Relaxed surfaces of FeMg2Ti3N6 (C2/m)

Miller indices refer to the conventional cell with roughly a = 15.6 Å, b = 3.0 Å, c = 6.0 Å, beta = 125.1°. A slab's termination, or an adsorbate's site, needn't be the most stable one. Unless it was free, the lattice is the bulk crystal's, which may come from another functional.

A (100) slab (4 Fe, 8 Mg, 24 N and 12 Ti atoms), relaxed in r2SCAN:
48
Lattice="3.0042 0 0 0 12.0957 0 0 0 25.3831" pbc="T T F"
Mg 0 3.014 7.34
Mg 0 9.061 7.34
N 1.502 1.393 7.447
N 1.502 4.603 7.364
N 1.502 7.441 7.447
N 1.502 10.651 7.364
Ti 0 5.967 7.546
Ti 0 12.014 7.546
N 0 0.038 9.461
Ti 1.502 1.566 9.478
N 0 2.939 9.541
Fe 1.502 4.453 9.545
N 0 6.086 9.461
Ti 1.502 7.614 9.478
N 0 8.987 9.541
Fe 1.502 10.501 9.545
N 1.502 1.568 11.573
Mg 0 6.035 11.618
N 1.502 7.616 11.573
Mg 0 12.083 11.618
Ti 0 2.989 11.651
N 1.502 4.451 11.66
Ti 0 9.037 11.651
N 1.502 10.498 11.66
N 0 3.037 13.723
Ti 1.502 4.498 13.732
N 0 9.085 13.723
Ti 1.502 10.546 13.732
Mg 1.502 1.453 13.765
N 0 5.919 13.81
Mg 1.502 7.501 13.765
N 0 11.967 13.81
Fe 0 3.034 15.839
N 1.502 4.549 15.842
Fe 0 9.082 15.839
N 1.502 10.596 15.842
N 1.502 1.402 15.922
Ti 0 5.922 15.905
N 1.502 7.45 15.922
Ti 0 11.969 15.905
Ti 1.502 1.521 17.837
Ti 1.502 7.569 17.837
N 0 0.047 17.936
N 0 6.094 17.936
N 0 2.885 18.019
Mg 1.502 4.474 18.043
N 0 8.933 18.019
Mg 1.502 10.522 18.043

A (100) slab with H added as an adsorbate (8 Fe, 1 H, 16 Mg, 48 N and 24 Ti atoms, net moment 0.1 μB), relaxed in r2SCAN with the first 48 atoms held:
97
Lattice="6.0084 0 0 0 12.0957 0 0 0 25.3831" pbc="T T F"
Mg 0 3.014 6.09
Mg 3.004 3.014 6.09
N 1.502 4.603 6.114
N 4.506 4.603 6.114
Mg 0 9.061 6.09
Mg 3.004 9.061 6.09
N 1.502 10.651 6.114
N 4.506 10.651 6.114
N 1.502 1.393 6.197
N 4.506 1.393 6.197
N 1.502 7.441 6.197
N 4.506 7.441 6.197
Ti 0 5.967 6.296
Ti 3.004 5.967 6.296
Ti 0 12.014 6.296
Ti 3.004 12.014 6.296
N 0 0.038 8.211
N 3.004 0.038 8.211
Ti 1.502 1.566 8.228
Ti 4.506 1.566 8.228
N 0 6.086 8.211
N 3.004 6.086 8.211
Ti 1.502 7.614 8.228
Ti 4.506 7.614 8.228
N 0 2.939 8.291
N 3.004 2.939 8.291
Fe 1.502 4.453 8.295
Fe 4.506 4.453 8.295
N 0 8.987 8.291
N 3.004 8.987 8.291
Fe 1.502 10.501 8.295
Fe 4.506 10.501 8.295
N 1.502 1.568 10.323
N 4.506 1.568 10.323
N 1.502 7.616 10.323
N 4.506 7.616 10.323
Ti 0 2.989 10.401
Ti 3.004 2.989 10.401
N 1.502 4.451 10.41
N 4.506 4.451 10.41
Mg 0 6.035 10.368
Mg 3.004 6.035 10.368
Ti 0 9.037 10.401
Ti 3.004 9.037 10.401
N 1.502 10.498 10.41
N 4.506 10.498 10.41
Mg 0 12.083 10.368
Mg 3.004 12.083 10.368
N 0 9.068 12.428
Mg 1.505 1.444 12.52
Mg 4.504 1.444 12.52
N 0 3.037 12.483
N 3.004 3.037 12.475
Ti 1.491 4.476 12.48
Ti 4.517 4.476 12.48
Mg 1.502 7.5 12.505
Mg 4.507 7.501 12.505
N 3.004 9.081 12.48
Ti 1.503 10.536 12.49
Ti 4.505 10.537 12.488
N 0 5.919 12.569
N 3.004 5.937 12.573
N 0 11.961 12.57
N 3.004 11.962 12.566
Fe 0 9.108 14.441
Fe 3.004 3.033 14.592
Fe 0 3.052 14.598
N 1.515 4.563 14.603
N 4.494 4.563 14.603
Ti 3.004 5.912 14.582
Fe 3.005 9.096 14.588
N 1.489 10.572 14.623
N 4.52 10.572 14.623
N 1.507 1.391 14.677
N 4.502 1.391 14.677
Ti 0 5.914 14.655
N 1.481 7.477 14.702
N 4.527 7.476 14.702
Ti 3.004 11.944 14.658
Ti 0 11.976 14.66
Ti 1.503 1.519 16.586
Ti 4.506 1.519 16.586
Ti 1.554 7.51 16.595
Ti 4.454 7.511 16.595
N 3.004 0.049 16.708
N 0 0.058 16.694
N 0 6.104 16.705
N 3.004 6.12 16.729
N 0 2.892 16.773
N 3.004 2.895 16.778
Mg 1.501 4.459 16.797
Mg 4.508 4.459 16.797
N 3.004 8.918 16.786
Mg 1.512 10.539 16.814
Mg 4.497 10.539 16.814
N 0 8.973 17.174
H 0 8.891 18.2

A (100) slab with OH added as an adsorbate (8 Fe, 1 H, 16 Mg, 48 N, 1 O and 24 Ti atoms, net moment 0.2 μB), relaxed in r2SCAN with the first 48 atoms held:
98
Lattice="6.0084 0 0 0 12.0957 0 0 0 25.3831" pbc="T T F"
Mg 0 3.014 6.09
Mg 3.004 3.014 6.09
N 1.502 4.603 6.114
N 4.506 4.603 6.114
Mg 0 9.061 6.09
Mg 3.004 9.061 6.09
N 1.502 10.651 6.114
N 4.506 10.651 6.114
N 1.502 1.393 6.197
N 4.506 1.393 6.197
N 1.502 7.441 6.197
N 4.506 7.441 6.197
Ti 0 5.967 6.296
Ti 3.004 5.967 6.296
Ti 0 12.014 6.296
Ti 3.004 12.014 6.296
N 0 0.038 8.211
N 3.004 0.038 8.211
Ti 1.502 1.566 8.228
Ti 4.506 1.566 8.228
N 0 6.086 8.211
N 3.004 6.086 8.211
Ti 1.502 7.614 8.228
Ti 4.506 7.614 8.228
N 0 2.939 8.291
N 3.004 2.939 8.291
Fe 1.502 4.453 8.295
Fe 4.506 4.453 8.295
N 0 8.987 8.291
N 3.004 8.987 8.291
Fe 1.502 10.501 8.295
Fe 4.506 10.501 8.295
N 1.502 1.568 10.323
N 4.506 1.568 10.323
N 1.502 7.616 10.323
N 4.506 7.616 10.323
Ti 0 2.989 10.401
Ti 3.004 2.989 10.401
N 1.502 4.451 10.41
N 4.506 4.451 10.41
Mg 0 6.035 10.368
Mg 3.004 6.035 10.368
Ti 0 9.037 10.401
Ti 3.004 9.037 10.401
N 1.502 10.498 10.41
N 4.506 10.498 10.41
Mg 0 12.083 10.368
Mg 3.004 12.083 10.368
Mg 1.504 1.441 12.496
Mg 4.51 1.47 12.529
N 0.006 3.044 12.477
N 3.001 3.043 12.479
Ti 1.501 4.487 12.462
Ti 4.505 4.502 12.507
Mg 1.502 7.499 12.512
Mg 4.506 7.513 12.514
N 0.007 9.085 12.474
N 2.998 9.085 12.473
Ti 1.502 10.534 12.484
Ti 4.505 10.605 12.53
N 3.014 11.964 12.548
N 3.006 5.915 12.562
N 6.005 5.915 12.563
N 6.001 11.964 12.55
N 1.509 1.367 14.643
N 4.504 4.549 14.573
N 1.501 4.557 14.604
Fe 0.002 9.08 14.589
Fe 2.998 9.081 14.588
N 1.503 10.608 14.61
N 4.505 10.587 14.572
N 4.519 1.41 14.685
Fe 0.13 2.962 14.657
Fe 2.892 2.965 14.653
Ti 3 5.913 14.653
Ti 6.005 5.915 14.652
N 4.506 7.448 14.671
N 1.501 7.458 14.67
Ti 0.054 12.04 14.692
Ti 2.954 12.048 14.692
Ti 4.562 1.512 16.588
Ti 1.503 7.564 16.588
Ti 4.508 7.563 16.583
N 3.013 0.035 16.682
N 5.967 0.029 16.689
N 2.997 2.881 16.746
N 6.001 2.891 16.734
N 2.998 6.09 16.68
N 6.002 6.093 16.68
Mg 1.492 4.476 16.815
Mg 4.499 4.463 16.769
N 2.997 8.926 16.759
N 6.004 8.925 16.757
Mg 1.492 10.515 16.808
Mg 4.495 10.522 16.77
Ti 1.578 1.491 17.017
O 1.516 1.389 18.87
H 0.706 1.223 19.354

A (100) slab with OH added as an adsorbate (8 Fe, 1 H, 16 Mg, 48 N, 1 O and 24 Ti atoms, net moment 0.1 μB), relaxed in r2SCAN with the first 48 atoms held:
98
Lattice="6.0084 0 0 0 12.0957 0 0 0 25.3831" pbc="T T F"
Mg 0 3.014 6.09
Mg 3.004 3.014 6.09
N 1.502 4.603 6.114
N 4.506 4.603 6.114
Mg 0 9.061 6.09
Mg 3.004 9.061 6.09
N 1.502 10.651 6.114
N 4.506 10.651 6.114
N 1.502 1.393 6.197
N 4.506 1.393 6.197
N 1.502 7.441 6.197
N 4.506 7.441 6.197
Ti 0 5.967 6.296
Ti 3.004 5.967 6.296
Ti 0 12.014 6.296
Ti 3.004 12.014 6.296
N 0 0.038 8.211
N 3.004 0.038 8.211
Ti 1.502 1.566 8.228
Ti 4.506 1.566 8.228
N 0 6.086 8.211
N 3.004 6.086 8.211
Ti 1.502 7.614 8.228
Ti 4.506 7.614 8.228
N 0 2.939 8.291
N 3.004 2.939 8.291
Fe 1.502 4.453 8.295
Fe 4.506 4.453 8.295
N 0 8.987 8.291
N 3.004 8.987 8.291
Fe 1.502 10.501 8.295
Fe 4.506 10.501 8.295
N 1.502 1.568 10.323
N 4.506 1.568 10.323
N 1.502 7.616 10.323
N 4.506 7.616 10.323
Ti 0 2.989 10.401
Ti 3.004 2.989 10.401
N 1.502 4.451 10.41
N 4.506 4.451 10.41
Mg 0 6.035 10.368
Mg 3.004 6.035 10.368
Ti 0 9.037 10.401
Ti 3.004 9.037 10.401
N 1.502 10.498 10.41
N 4.506 10.498 10.41
Mg 0 12.083 10.368
Mg 3.004 12.083 10.368
Mg 1.505 1.442 12.528
Mg 4.504 1.442 12.528
N 0 3.035 12.471
N 3.004 3.039 12.47
Ti 1.507 4.506 12.478
Ti 4.502 4.506 12.478
N 3.004 5.912 12.546
Mg 1.506 7.514 12.518
Mg 4.503 7.514 12.518
N 0 9.091 12.476
N 3.004 9.092 12.479
Ti 1.505 10.566 12.486
Ti 4.504 10.566 12.486
N 0 5.919 12.555
N 0 11.96 12.554
N 3.004 11.955 12.567
Fe 0 3.034 14.586
Fe 3.004 3.024 14.598
N 1.498 4.544 14.577
N 4.51 4.544 14.577
Ti 0 5.924 14.644
Fe 0 9.094 14.623
N 1.504 10.593 14.6
N 4.505 10.593 14.6
N 1.515 1.411 14.674
N 4.493 1.411 14.674
Ti 3.004 5.932 14.668
N 1.514 7.44 14.661
N 4.494 7.44 14.661
Fe 3.004 9.105 14.653
Ti 3.004 11.914 14.742
Ti 0 11.964 14.711
N 0 0.15 16.62
Ti 1.5 1.543 16.583
Ti 4.508 1.543 16.583
Ti 1.498 7.566 16.58
Ti 4.51 7.566 16.58
N 0 8.865 16.625
N 3.004 0.069 16.734
N 3.004 2.918 16.743
N 0 6.087 16.678
N 3.004 6.074 16.657
N 0 2.917 16.753
Mg 1.499 4.484 16.789
Mg 4.509 4.484 16.789
N 3.004 8.918 16.807
Mg 1.406 10.521 17.157
Mg 4.602 10.521 17.157
O 0 10.506 18.662
H 0 11.232 19.291

A (100) slab (8 Fe, 16 Mg, 48 N and 24 Ti atoms), relaxed in r2SCAN with the first 48 atoms held:
96
Lattice="6.0084 0 0 0 12.0957 0 0 0 25.3831" pbc="T T F"
Mg 0 3.014 6.09
Mg 3.004 3.014 6.09
N 1.502 4.603 6.114
N 4.506 4.603 6.114
Mg 0 9.061 6.09
Mg 3.004 9.061 6.09
N 1.502 10.651 6.114
N 4.506 10.651 6.114
N 1.502 1.393 6.197
N 4.506 1.393 6.197
N 1.502 7.441 6.197
N 4.506 7.441 6.197
Ti 0 5.967 6.296
Ti 3.004 5.967 6.296
Ti 0 12.014 6.296
Ti 3.004 12.014 6.296
N 0 0.038 8.211
N 3.004 0.038 8.211
Ti 1.502 1.566 8.228
Ti 4.506 1.566 8.228
N 0 6.086 8.211
N 3.004 6.086 8.211
Ti 1.502 7.614 8.228
Ti 4.506 7.614 8.228
N 0 2.939 8.291
N 3.004 2.939 8.291
Fe 1.502 4.453 8.295
Fe 4.506 4.453 8.295
N 0 8.987 8.291
N 3.004 8.987 8.291
Fe 1.502 10.501 8.295
Fe 4.506 10.501 8.295
N 1.502 1.568 10.323
N 4.506 1.568 10.323
N 1.502 7.616 10.323
N 4.506 7.616 10.323
Ti 0 2.989 10.401
Ti 3.004 2.989 10.401
N 1.502 4.451 10.41
N 4.506 4.451 10.41
Mg 0 6.035 10.368
Mg 3.004 6.035 10.368
Ti 0 9.037 10.401
Ti 3.004 9.037 10.401
N 1.502 10.498 10.41
N 4.506 10.498 10.41
Mg 0 12.083 10.368
Mg 3.004 12.083 10.368
Mg 1.502 1.454 12.515
Mg 4.506 1.455 12.515
N 0 3.04 12.474
N 3.005 3.039 12.474
Ti 1.5 4.499 12.485
Ti 4.504 4.501 12.482
Mg 1.501 7.502 12.515
Mg 4.505 7.503 12.516
N 3.004 9.087 12.473
N 6.008 9.087 12.473
Ti 1.5 10.546 12.483
Ti 4.504 10.548 12.482
N 3.003 5.921 12.561
N 6.007 5.921 12.561
N 3.003 11.968 12.561
N 6.007 11.968 12.561
Fe 3.01 3.039 14.592
Fe 6.003 3.039 14.592
N 1.499 4.552 14.591
N 4.503 4.551 14.593
Fe 3.003 9.084 14.59
Fe 6.007 9.085 14.591
N 1.5 10.598 14.592
N 4.504 10.596 14.592
N 1.504 1.403 14.674
N 4.508 1.403 14.674
Ti 3.001 5.926 14.657
Ti 6.005 5.926 14.657
N 1.5 7.453 14.675
N 4.504 7.453 14.676
Ti 3 11.971 14.656
Ti 6.005 11.972 14.656
Ti 1.513 1.526 16.587
Ti 4.517 1.519 16.588
Ti 1.5 7.574 16.589
Ti 4.504 7.572 16.59
N 5.998 0.049 16.687
N 2.997 0.05 16.688
N 3 6.098 16.688
N 6.004 6.098 16.688
N 2.997 2.889 16.768
N 6.003 2.889 16.768
Mg 1.498 4.478 16.793
Mg 4.503 4.476 16.795
N 3 8.937 16.772
N 6.005 8.937 16.772
Mg 1.498 10.525 16.793
Mg 4.503 10.524 16.795
